Relaxed structures: Cmcm InPO4(010) on P42/mnm GeO2(101)

2 cells of InPO4(010) on 3 of GeO2(101), with [100] along [10-1]; the film is strained by −1.4% and −2.7% in the plane and +1.7% along its normal. The learned potential PET-MAD placed the film on the substrate, for up to three pairs of terminations. DFT then relaxed up to 6 Å on each side of the interface, with the rest of the substrate held and the rest of the film rigid, and the same atoms of each slab alone.

The interface (48 Ge, 20 In, 176 O and 20 P atoms), relaxed in r2SCAN+rVV10:
264
Lattice="0 5.2558 0 -13.1987 0 0 0 0 53.76" pbc="T T F"
O -12.468 1.678 6.817
O -8.069 1.678 6.817
O -3.669 1.678 6.817
O -11.733 4.305 6.818
O -7.333 4.305 6.818
O -2.934 4.305 6.818
Ge -12.819 0.202 7.689
Ge -8.42 0.202 7.689
Ge -4.02 0.202 7.689
Ge -11.384 2.829 7.689
Ge -6.985 2.829 7.689
Ge -2.585 2.829 7.689
O -10.222 1.628 8.373
O -5.823 1.628 8.373
O -1.423 1.628 8.373
O -9.58 4.257 8.378
O -5.18 4.257 8.378
O -0.781 4.257 8.378
O -12.277 0.387 9.414
O -7.878 0.387 9.414
O -3.478 0.387 9.414
O -11.921 3.014 9.414
O -7.521 3.014 9.414
O -3.121 3.014 9.414
Ge -10.955 1.548 10.102
Ge -6.556 1.548 10.102
Ge -2.156 1.548 10.102
Ge -8.843 4.176 10.103
Ge -4.444 4.176 10.103
Ge -0.044 4.176 10.103
O -10.119 0.058 10.852
O -5.72 0.058 10.852
O -1.32 0.058 10.852
O -9.679 2.686 10.853
O -5.28 2.686 10.853
O -0.88 2.686 10.853
O -11.851 1.473 11.772
O -7.451 1.473 11.772
O -3.052 1.473 11.772
O -12.346 4.1 11.772
O -7.947 4.1 11.772
O -3.547 4.1 11.772
Ge -8.799 2.609 12.513
Ge -4.4 2.609 12.513
Ge 0 2.609 12.513
Ge -10.999 5.237 12.513
Ge -6.599 5.237 12.513
Ge -2.2 5.237 12.513
O -9.655 1.106 13.248
O -5.255 1.106 13.248
O -0.856 1.106 13.248
O -10.143 3.734 13.248
O -5.744 3.734 13.248
O -1.344 3.734 13.248
O -12.343 2.539 14.184
O -7.943 2.539 14.184
O -3.544 2.539 14.184
O -11.855 5.167 14.184
O -7.455 5.167 14.184
O -3.055 5.167 14.184
Ge -8.799 1.036 14.919
Ge -4.4 1.036 14.919
Ge 0 1.036 14.919
Ge -10.999 3.664 14.919
Ge -6.599 3.664 14.919
Ge -2.2 3.664 14.919
O -10.143 2.161 15.655
O -5.744 2.161 15.655
O -1.344 2.161 15.655
O -9.655 4.789 15.655
O -5.255 4.789 15.655
O -0.856 4.789 15.655
O -12.343 0.966 16.591
O -7.943 0.966 16.591
O -3.544 0.966 16.591
O -11.855 3.594 16.591
O -7.455 3.594 16.591
O -3.055 3.594 16.591
Ge -10.999 2.091 17.326
Ge -6.599 2.091 17.326
Ge -2.2 2.091 17.326
Ge -8.799 4.719 17.326
Ge -4.4 4.719 17.326
Ge 0 4.719 17.326
O -10.143 0.588 18.062
O -5.744 0.588 18.062
O -1.344 0.588 18.062
O -9.655 3.216 18.062
O -5.255 3.216 18.062
O -0.856 3.216 18.062
O -11.855 2.021 18.998
O -7.455 2.021 18.998
O -3.055 2.021 18.998
O -12.343 4.649 18.998
O -7.943 4.649 18.998
O -3.544 4.649 18.998
Ge -10.999 0.518 19.733
Ge -6.599 0.518 19.733
Ge -2.2 0.518 19.733
Ge -8.799 3.146 19.733
Ge -4.4 3.146 19.733
Ge 0 3.146 19.733
O -9.64 1.635 20.452
O -5.229 1.63 20.463
O -0.848 1.639 20.479
O -10.171 4.267 20.465
O -5.755 4.274 20.463
O -1.348 4.28 20.485
O -11.875 0.454 21.405
O -7.457 0.455 21.393
O -3.046 0.458 21.421
O -12.351 3.067 21.407
O -7.945 3.091 21.389
O -3.537 3.081 21.415
Ge -8.768 1.577 22.108
Ge -11.072 4.205 22.135
Ge -6.62 4.225 22.134
Ge -13.175 1.558 22.173
Ge -4.362 1.566 22.152
Ge -2.225 4.218 22.167
O -9.705 0.08 22.797
O -5.258 0.062 22.849
O -10.118 2.706 22.765
O -5.761 2.685 22.76
O -1.325 2.704 22.834
O -0.866 0.069 22.911
O -7.982 1.496 23.809
O -7.497 4.102 23.832
O -12.332 1.488 23.88
O -3.584 1.496 23.881
O -11.843 4.085 23.873
O -3.057 4.111 23.887
Ge -10.795 2.572 24.422
Ge -6.448 2.56 24.418
Ge -2.028 2.583 24.495
Ge -9.005 5.203 24.457
Ge -4.567 5.211 24.595
Ge -0.198 5.25 24.677
O -5.298 3.664 25.25
O -5.906 1.125 25.273
O -10.062 1.197 25.311
O -9.609 3.729 25.304
O -1.428 1.176 25.378
O -0.925 3.735 25.434
O -12.351 0.188 26.214
O -3.936 0.167 26.418
O -6.543 4.975 27.239
P -5.097 0.192 27.412
P -11.559 0.295 27.46
O -10.126 5.064 27.521
O -11.585 1.845 27.93
O -5.094 1.655 28.083
In -0.13 2.968 28.485
In -9.947 3.189 28.461
In -6.61 3.212 28.457
O -1.719 1.533 28.609
O -4.658 4.433 28.55
O -12.252 4.704 28.553
O -8.297 1.732 28.651
In -3.404 2.809 28.706
O -1.807 4.276 28.8
O -8.285 4.369 29.058
P -1.771 0.322 29.666
P -8.311 0.531 29.702
O -3.065 0.496 30.429
O -0.536 0.4 30.507
O -9.598 0.626 30.493
O -7.029 0.615 30.501
O -6.213 3.111 30.495
O -10.473 3.154 30.485
O -13.017 3.001 30.592
O -3.639 3.078 30.737
P -11.709 3.094 31.343
P -5.007 3.097 31.382
O -11.656 1.845 32.297
O -5.056 1.845 32.297
O -11.675 4.351 32.295
O -5.076 4.351 32.295
In -10.012 0.466 32.55
In -6.712 0.472 32.552
In -3.413 0.466 32.55
In -0.113 0.472 32.552
O -8.356 1.841 32.801
O -1.756 1.841 32.801
O -8.364 4.348 32.805
O -1.765 4.348 32.805
P -8.36 3.094 33.737
P -1.76 3.094 33.737
O -9.645 3.1 34.525
O -7.073 3.084 34.527
O -3.045 3.1 34.525
O -0.474 3.084 34.527
O -12.951 0.48 34.616
O -10.377 0.451 34.615
O -6.351 0.48 34.616
O -3.777 0.451 34.615
P -11.662 0.469 35.401
P -5.062 0.469 35.401
O -11.675 1.723 36.334
O -5.076 1.723 36.334
O -11.656 4.473 36.335
O -5.056 4.473 36.335
In -10.012 3.094 36.589
In -6.712 3.1 36.59
In -3.413 3.094 36.589
In -0.113 3.1 36.59
O -8.364 1.72 36.843
O -1.765 1.72 36.843
O -8.356 4.469 36.84
O -1.756 4.469 36.84
P -8.36 0.466 37.776
P -1.76 0.466 37.776
O -9.645 0.472 38.563
O -7.073 0.456 38.565
O -3.045 0.472 38.563
O -0.474 0.456 38.565
O -12.951 3.108 38.655
O -10.377 3.079 38.654
O -6.351 3.108 38.655
O -3.777 3.079 38.654
P -11.662 3.097 39.439
P -5.062 3.097 39.439
O -11.656 1.845 40.373
O -5.056 1.845 40.373
O -11.675 4.351 40.372
O -5.076 4.351 40.372
In -10.012 0.466 40.627
In -6.712 0.472 40.629
In -3.413 0.466 40.627
In -0.113 0.472 40.629
O -8.356 1.841 40.878
O -1.756 1.841 40.878
O -8.364 4.348 40.882
O -1.765 4.348 40.882
P -8.414 3.093 41.802
P -1.815 3.093 41.802
O -9.788 3.101 42.429
O -3.189 3.101 42.429
O -13.038 0.415 42.723
O -6.439 0.415 42.723
O -10.494 0.579 42.716
O -3.895 0.579 42.716
O -7.213 3.051 42.705
O -0.613 3.051 42.705
P -11.763 0.447 43.532
P -5.164 0.447 43.532
O -11.688 4.387 44.385
O -5.088 4.387 44.385
O -11.83 1.69 44.525
O -5.23 1.69 44.525
In -10.1 2.864 44.46
In -3.501 2.864 44.46
O -8.814 4.488 44.617
O -2.215 4.488 44.617
In -6.904 3.343 44.781
In -0.305 3.343 44.781
O -8.355 1.731 45.123
O -1.756 1.731 45.123
P -8.518 0.254 45.825
P -1.919 0.254 45.825
O -7.122 4.98 46.21
O -0.523 4.98 46.21
O -9.642 0.339 46.767
O -3.042 0.339 46.767

The strained slab of Cmcm InPO4(010) alone (20 In, 80 O and 20 P atoms), relaxed in r2SCAN+rVV10:
120
Lattice="0 5.2558 0 -13.1987 0 0 0 0 33.6" pbc="T T F"
O -12.896 0.398 6.631
O -6.296 0.485 6.633
O -3.786 1.147 7.194
O -10.386 4.99 7.192
P -11.773 0.29 7.569
P -5.174 0.592 7.571
O -11.583 1.761 8.278
O -4.984 4.377 8.279
In -3.548 2.736 8.654
In -10.148 3.401 8.653
O -5.491 1.613 8.78
O -12.091 4.525 8.778
O -1.739 1.524 8.92
In -0.145 2.872 8.883
In -6.744 3.267 8.885
O -8.342 4.613 8.92
O -8.473 1.908 8.973
O -1.875 4.23 8.973
P -1.822 0.264 9.881
P -8.422 0.618 9.881
O -0.571 0.299 10.722
O -3.11 0.402 10.665
O -9.709 0.489 10.665
O -7.168 0.573 10.72
O -10.459 3.1 10.713
O -3.862 3.055 10.711
O -13.035 2.97 10.922
O -6.439 3.152 10.924
P -11.683 3.067 11.589
P -5.085 3.075 11.589
O -11.632 1.819 12.518
O -5.032 1.819 12.518
O -11.651 4.325 12.517
O -5.052 4.325 12.517
In -9.988 0.44 12.772
In -6.688 0.447 12.774
In -3.389 0.44 12.772
In -0.089 0.447 12.774
O -8.332 1.815 13.023
O -1.732 1.815 13.023
O -8.34 4.322 13.027
O -1.74 4.322 13.027
P -8.336 3.068 13.959
P -1.736 3.068 13.959
O -9.62 3.074 14.746
O -7.049 3.058 14.749
O -3.021 3.074 14.746
O -0.45 3.058 14.749
O -10.353 0.426 14.837
O -3.753 0.426 14.837
O -12.927 0.455 14.838
O -6.327 0.455 14.838
P -11.637 0.444 15.622
P -5.038 0.444 15.622
O -11.651 1.697 16.555
O -5.052 1.697 16.555
O -11.632 4.447 16.557
O -5.032 4.447 16.557
In -9.988 3.068 16.81
In -6.688 3.075 16.812
In -3.389 3.068 16.81
In -0.089 3.075 16.812
O -8.34 1.694 17.065
O -1.74 1.694 17.065
O -8.332 4.443 17.061
O -1.732 4.443 17.061
P -8.336 0.44 17.997
P -1.736 0.44 17.997
O -9.62 0.446 18.785
O -7.049 0.43 18.787
O -3.021 0.446 18.785
O -0.45 0.43 18.787
O -12.927 3.083 18.876
O -10.353 3.054 18.876
O -6.327 3.083 18.876
O -3.753 3.054 18.876
P -11.637 3.072 19.661
P -5.038 3.072 19.661
O -11.632 1.819 20.595
O -5.032 1.819 20.595
O -11.651 4.325 20.594
O -5.052 4.325 20.594
In -9.988 0.44 20.849
In -3.389 0.44 20.849
In -6.688 0.447 20.85
In -0.089 0.447 20.85
O -8.332 1.815 21.1
O -1.732 1.815 21.1
O -8.34 4.322 21.103
O -1.74 4.322 21.103
P -8.39 3.068 22.024
P -1.791 3.068 22.024
O -9.764 3.076 22.651
O -3.165 3.076 22.651
O -13.014 0.389 22.945
O -6.415 0.389 22.945
O -10.47 0.553 22.938
O -3.871 0.553 22.938
O -7.188 3.026 22.927
O -0.589 3.026 22.927
P -11.739 0.421 23.753
P -5.14 0.421 23.753
O -11.664 4.362 24.607
O -5.064 4.362 24.607
O -11.806 1.665 24.746
O -5.206 1.665 24.746
In -10.076 2.838 24.682
In -3.477 2.838 24.682
O -8.79 4.463 24.839
O -2.19 4.463 24.839
In -6.88 3.317 25.002
In -0.281 3.317 25.002
O -8.331 1.705 25.345
O -1.732 1.705 25.345
P -8.494 0.228 26.047
P -1.895 0.228 26.047
O -7.098 4.955 26.432
O -0.498 4.955 26.432
O -9.618 0.314 26.989
O -3.018 0.314 26.989
